Relaxed structures: BZrN2Cl

Films of BZrN2Cl with (100) faces were cut to different thicknesses. Each has the bulk's composition, and bare surfaces. Indices refer to the conventional cell of the ordered crystal (I-4m2). The in-plane lattice was held at the bulk's, and all atoms relaxed.

The (100) surface of BZrN2Cl (I-4m2), 3.9 Å film, relaxed in r2SCAN (VASP) (doubtful):
10
Lattice="8.8181 0 0 0 3.9545 0 0 0 14.9621" pbc="T T F"
Cl 6.851 1.977 3.803
Zr 5.814 1.977 5.901
N 4.925 0 6.134
B 3.846 0 6.942
N 7.222 1.977 7.219
N 2.813 0 7.743
B 8.255 1.977 8.02
N 0.516 1.977 8.828
Zr 1.405 0 9.061
Cl 2.442 0 11.16

The (100) surface of BZrN2Cl (I-4m2), 3.9 Å film, relaxed in PBEsol (Quantum ESPRESSO):
10
Lattice="8.7832 0 0 0 3.9228 0 0 0 14.9621" pbc="T T F"
Cl 6.771 1.961 3.767
Zr 5.785 1.961 5.875
N 4.912 0 6.136
B 3.85 0 6.98
N 7.226 1.961 7.15
N 2.834 0 7.812
B 8.242 1.961 7.982
N 0.521 1.961 8.826
Zr 1.394 0 9.087
Cl 2.38 0 11.195

The (100) surface of BZrN2Cl (I-4m2), 5.9 Å film, relaxed in r2SCAN (VASP):
15
Lattice="8.8181 0 0 0 3.9545 0 0 0 16.9243" pbc="T T F"
Cl 4.11 1.977 6.031
N 1.326 1.977 6.159
B 8.789 1.977 6.359
Zr 2.207 0 6.605
N 7.539 1.977 6.692
Cl 0.411 0 8.462
N 3.129 0 8.462
B 4.47 0 8.462
N 5.768 0 8.462
Zr 6.62 1.977 8.462
N 7.539 1.977 10.232
Zr 2.207 0 10.319
B 8.789 1.977 10.565
N 1.326 1.977 10.765
Cl 4.11 1.977 10.893

The (100) surface of BZrN2Cl (I-4m2), 5.9 Å film, relaxed in PBEsol (Quantum ESPRESSO):
15
Lattice="8.7832 0 0 0 3.9228 0 0 0 16.9243" pbc="T T F"
Cl 4.098 1.961 6.096
N 1.338 1.961 6.16
B 8.76 1.961 6.368
Zr 2.196 0 6.616
N 7.501 1.961 6.696
Cl 0.402 0 8.462
N 3.098 0 8.462
B 4.446 0 8.462
N 5.752 0 8.462
Zr 6.587 1.961 8.462
N 7.501 1.961 10.228
Zr 2.196 0 10.308
B 8.76 1.961 10.556
N 1.338 1.961 10.764
Cl 4.098 1.961 10.829

The (100) surface of BZrN2Cl (I-4m2), 7.8 Å film, relaxed in r2SCAN (VASP):
20
Lattice="8.8181 0 0 0 3.9545 0 0 0 18.8864" pbc="T T F"
N 1.359 1.977 6.281
Cl 4.167 1.977 6.254
B 8.815 1.977 6.263
N 7.518 1.977 6.406
Zr 2.203 0 6.839
Zr 6.597 1.977 8.13
N 5.739 0 8.289
Cl 0.16 0 8.375
B 4.435 0 8.536
N 3.097 0 8.676
N 7.506 1.977 10.211
B 0.026 1.977 10.35
Cl 4.569 1.977 10.512
N 1.33 1.977 10.597
Zr 2.188 0 10.756
Zr 6.612 1.977 12.047
N 3.109 0 12.48
B 4.406 0 12.623
N 5.768 0 12.605
Cl 8.576 0 12.632

The (100) surface of BZrN2Cl (I-4m2), 7.8 Å film, relaxed in PBEsol (Quantum ESPRESSO):
20
Lattice="8.7832 0 0 0 3.9228 0 0 0 18.8864" pbc="T T F"
B 0.016 1.961 6.289
N 1.387 1.961 6.324
Cl 4.167 1.961 6.363
N 7.492 1.961 6.401
Zr 2.204 0 6.898
Zr 6.54 1.961 8.105
N 5.708 0 8.3
Cl 0.154 0 8.378
B 4.406 0 8.605
N 3.059 0 8.739
N 7.45 1.961 10.147
B 0.014 1.961 10.281
Cl 4.545 1.961 10.509
N 1.316 1.961 10.586
Zr 2.148 0 10.781
Zr 6.595 1.961 11.988
N 3.101 0 12.486
Cl 8.559 0 12.523
B 4.408 0 12.597
N 5.778 0 12.562
